Relaxed structures from a DFT study of these cases:
- Ir on Si's site in IrSi (Pnma)
- Si vacancy in IrSi (Pnma)
- Ir vacancy in IrSi (Pnma)
- interstitial Si in IrSi (Pnma)
- interstitial Ir in IrSi (Pnma)
- Si on Ir's site in IrSi (Pnma)

They can include metastable forms and reference structures, such as a clean host or a free molecule. Learned potentials proposed many of the starting structures, and made any amorphous part.

A periodic cell (Ir49Si47), relaxed in r2SCAN:
96
Lattice="0 -9.7603 6.2696 0 9.7603 6.2696 -11.0834 0 -6.2696" pbc="T T T"
Ir -11.074 0.722 -4.973
Si -10.047 -2.44 -2.746
Si -10.092 0.79 -2.727
Si -10.072 4.079 -2.715
Ir -8.314 -4.099 -1.871
Ir -8.312 -0.784 -1.873
Ir -8.335 2.414 -1.84
Ir -11.074 -7.32 -1.259
Ir -5.54 -0.706 -1.332
Ir -11.073 2.432 -1.26
Ir -5.567 2.453 -1.273
Si -7.288 -2.442 -0.479
Si -7.323 -5.691 -0.377
Si -7.32 0.805 -0.377
Si -1.73 0.815 -0.402
Si -7.371 4.038 -0.373
Si -3.768 -0.797 0.333
Si -9.326 -4.034 0.356
Si -9.325 -0.848 0.354
Si -3.78 2.391 0.391
Si -9.308 5.723 0.385
Si -9.32 -7.293 0.463
Si -9.317 2.411 0.462
Ir -5.494 -2.45 1.113
Ir -11.057 -5.65 1.302
Ir -5.541 -5.607 1.304
Ir -5.542 0.717 1.306
Ir -11.058 0.769 1.302
Ir -5.545 3.962 1.308
Ir -11.072 4.155 1.296
Ir -11.081 7.319 1.284
Ir -8.322 -8.98 1.846
Ir -8.278 -2.441 1.819
Ir -2.779 -2.446 1.781
Ir -2.756 0.757 1.833
Ir -8.322 4.099 1.845
Ir -8.276 7.32 1.843
Ir -8.3 -5.585 1.865
Ir -8.299 0.702 1.863
Ir -2.746 3.981 1.858
Si -6.604 -7.263 2.741
Si -6.6 2.384 2.733
Si -0.962 2.414 2.72
Si -6.522 5.657 2.702
Si -6.516 8.981 2.694
Si -6.496 -3.957 2.804
Si -1.04 -4.037 2.769
Si -6.492 -0.931 2.806
Si -1.042 -0.847 2.769
Si -4.54 -8.877 3.496
Si -4.521 -5.732 3.491
Si -10.069 -2.438 3.488
Si -4.523 0.848 3.491
Si -4.54 3.997 3.492
Si -10.091 4.086 3.545
Ir -4.64 -2.434 3.614
Si -10.072 0.8 3.55
Si -4.553 7.317 3.571
Ir -2.764 -7.308 4.41
Ir -8.309 -4.029 4.427
Ir -8.307 -0.844 4.428
Ir -2.763 2.427 4.408
Ir -8.335 2.459 4.427
Ir -2.776 5.623 4.39
Ir -2.777 9.015 4.391
Ir -2.808 -4.269 4.478
Ir -2.809 -0.615 4.482
Ir -5.541 5.581 4.939
Ir -0.025 -4.033 4.976
Ir -0.026 -0.848 4.977
Ir -5.566 2.428 4.991
Ir -0.002 5.729 4.975
Ir -5.578 -4.324 5.103
Ir -5.579 -0.548 5.115
Si -1.866 -2.442 5.797
Si -1.777 7.319 5.798
Si -1.724 -5.756 5.932
Si -7.203 -2.438 5.856
Si -7.371 0.846 5.903
Si -1.726 0.875 5.934
Si -1.725 4.063 5.865
Si -3.767 5.669 6.6
Si -3.771 -4.133 6.731
Si -9.309 -0.843 6.655
Si -3.774 -0.749 6.741
Si -3.779 2.489 6.655
Ir -5.513 -2.45 7.542
Ir -0.02 -2.44 7.527
Ir -5.545 0.935 7.581
Ir -2.794 -2.444 8.107
Ir -2.747 0.905 8.129
Ir -2.753 4.118 8.102
Si -1.018 -4.051 8.997
Si -1.022 -0.829 8.996
Si -0.962 2.464 8.992
Ir -0.002 -0.845 11.244

A periodic cell (Ir47Si49), relaxed in r2SCAN:
96
Lattice="0 -9.7603 6.2696 0 9.7603 6.2696 -11.0834 0 -6.2696" pbc="T T T"
Si -10.068 0.842 -2.776
Si -10.107 4.087 -2.682
Si -9.901 -2.44 -2.468
Ir -8.305 -4.182 -1.881
Ir -8.305 -0.698 -1.881
Ir -8.316 2.424 -1.845
Ir -5.537 -0.754 -1.28
Ir -5.54 2.437 -1.283
Si -7.271 -2.44 -0.484
Si -7.288 -5.721 -0.357
Si -7.287 0.84 -0.357
Si -1.737 0.856 -0.402
Si -7.288 4.034 -0.409
Si -9.318 -7.262 0.383
Si -9.309 -4.073 0.381
Si -9.31 -0.808 0.38
Si -3.754 -0.774 0.408
Si -9.318 2.381 0.383
Si -3.774 2.458 0.383
Si -9.266 5.551 0.372
Si -11.037 7.32 0.908
Ir -5.53 -5.691 1.307
Ir -5.417 -2.441 1.257
Ir -5.529 0.811 1.308
Ir 0 0.864 1.259
Ir -5.545 4.032 1.27
Ir -8.309 -8.858 1.842
Ir -8.265 -2.439 1.817
Ir -2.465 -2.446 1.834
Ir -2.769 0.861 1.845
Ir -8.309 3.976 1.842
Ir -2.779 4.076 1.845
Ir -8.645 7.32 1.782
Ir -8.312 -5.67 1.858
Ir -8.312 0.788 1.857
Si -6.546 -7.295 2.749
Si -6.521 -4.051 2.729
Si -6.52 -0.83 2.729
Si -1.05 -0.678 2.747
Si -6.546 2.415 2.75
Si -1.002 2.484 2.746
Si -6.556 5.646 2.727
Si -6.555 8.994 2.728
Si -1.046 -4.204 2.75
Si -4.553 -8.914 3.504
Si -4.544 -5.681 3.549
Si -10.018 -2.44 3.498
Si -4.471 -2.441 3.506
Si -10.067 4.037 3.495
Si -4.553 4.034 3.504
Si -10.107 0.792 3.587
Si -4.544 0.8 3.551
Si -4.592 7.32 3.572
Ir -2.774 -7.31 4.415
Ir -8.32 -4.116 4.404
Ir -2.777 -4.084 4.422
Ir -8.32 -0.765 4.404
Ir -2.777 -0.799 4.421
Ir -2.774 2.43 4.416
Ir -8.316 2.455 4.424
Ir -2.783 5.566 4.41
Ir -2.783 9.074 4.412
Ir -0.004 -4.115 4.934
Ir -0.005 -0.766 4.932
Ir -0.005 -7.261 4.99
Ir -5.555 -4.019 4.99
Ir -5.554 -0.863 4.99
Ir -5.54 2.443 4.987
Ir -0.005 2.38 4.989
Ir -5.538 5.633 4.988
Ir -0.01 5.845 5.079
Si -1.932 7.319 5.716
Si -7.369 -2.441 5.83
Si -1.784 -5.699 5.898
Si -1.786 -2.441 5.862
Si -7.287 0.845 5.861
Si -1.785 0.818 5.897
Si -1.736 4.024 5.867
Si -9.266 -0.672 6.641
Si -3.812 -4.064 6.68
Si -3.812 -0.817 6.681
Si -3.774 2.423 6.654
Si -3.756 5.652 6.673
Ir -0.009 -2.44 7.538
Ir -5.545 0.848 7.54
Ir 0.001 4.015 7.529
Ir -0.005 -5.64 7.579
Ir -5.698 -2.441 7.594
Ir -0.005 0.759 7.579
Ir -2.843 -2.441 8.148
Ir -2.779 0.804 8.115
Ir -2.768 4.025 8.114
Si -1.03 -4.046 9.022
Si -1.03 -0.835 9.023
Si -1.003 2.395 9.016
Ir -0.01 -0.966 11.349

A periodic cell (Ir48Si49), relaxed in r2SCAN:
97
Lattice="0 -9.7603 6.2696 0 9.7603 6.2696 -11.0834 0 -6.2696" pbc="T T T"
Si -10.15 0.869 -2.755
Si -10.055 4.055 -2.784
Si -10.107 -2.433 -2.723
Si -6.59 1.127 -2.719
Ir -8.338 -3.984 -1.868
Ir -8.3 -0.636 -1.837
Ir -8.328 2.46 -1.789
Ir -11.057 -0.788 -1.305
Ir -5.557 -0.8 -1.327
Ir -5.508 2.571 -1.202
Si -7.316 -5.6 -0.532
Si -7.346 -2.372 -0.408
Si -7.295 4.065 -0.345
Si -7.335 0.862 -0.235
Si -9.315 -4.024 0.348
Si -9.336 -7.292 0.377
Si -9.359 -0.785 0.443
Si -3.758 -0.836 0.365
Si -9.374 2.45 0.439
Si -9.336 5.635 0.375
Si -3.744 2.465 0.459
Ir -5.493 -5.348 1.214
Si -6.622 -7.277 1.322
Ir -11.058 -5.698 1.287
Ir -11.068 -2.48 1.267
Ir -5.528 -2.379 1.273
Ir -5.546 0.717 1.332
Ir -0.01 0.861 1.26
Ir -11.063 7.265 1.286
Ir -5.53 4.088 1.351
Ir -8.321 -8.959 1.799
Ir -8.274 -5.59 1.774
Ir -8.317 -2.439 1.84
Ir -2.783 0.758 1.824
Ir -2.739 -2.429 1.854
Ir -8.347 0.827 1.922
Ir -8.309 4.068 1.873
Ir -2.763 4.131 1.887
Ir -8.326 7.227 1.873
Si -0.978 -0.807 2.697
Si -1.058 2.456 2.72
Si -6.597 8.613 2.747
Si -0.995 -4.072 2.763
Si -6.571 -3.993 2.777
Si -6.572 -0.841 2.785
Si -6.532 2.414 2.764
Si -6.551 5.657 2.78
Si -4.594 -5.689 3.447
Si -10.096 -2.491 3.518
Si -4.521 -2.464 3.518
Si -10.07 4.069 3.522
Si -4.499 7.311 3.492
Si -10.125 0.813 3.585
Si -4.517 0.786 3.59
Si -4.566 4.064 3.615
Si -4.224 -8.911 3.706
Ir -2.769 -7.13 4.402
Ir -8.33 -4.136 4.408
Ir -2.783 -4.084 4.41
Ir -8.333 -0.959 4.424
Ir -2.745 -0.871 4.408
Ir -8.302 2.422 4.426
Ir -2.817 2.475 4.422
Ir -2.771 5.715 4.417
Ir -2.759 8.814 4.398
Ir -0.007 -7.26 4.976
Ir -5.556 -4.101 4.984
Ir -0.009 -4.091 4.989
Ir -5.536 -0.885 4.995
Ir -0.036 2.511 4.976
Ir -0.007 5.635 4.972
Ir -5.556 5.797 4.962
Ir -5.567 2.386 5.154
Si -1.782 -8.927 5.779
Si -7.342 0.689 5.781
Si -1.776 0.811 5.828
Si -1.744 -5.644 5.936
Si -7.32 -2.523 5.885
Si -1.736 -2.467 5.857
Si -1.79 4.085 5.884
Si -1.719 7.288 5.899
Si -3.758 -4.09 6.631
Si -3.726 -0.888 6.632
Si -3.724 5.785 6.606
Si -9.34 -0.878 6.679
Si -3.729 2.446 6.745
Ir -5.512 -2.561 7.51
Ir -5.554 0.488 7.642
Ir -0.034 0.834 7.555
Ir -0.004 4.086 7.552
Ir -2.741 -2.492 8.098
Ir -2.781 0.724 8.104
Ir -2.77 4.168 8.098
Si -0.988 -4.083 9.013
Si -0.973 -0.845 8.988
Si -1.033 2.472 8.993
Ir -0.004 -0.882 11.253
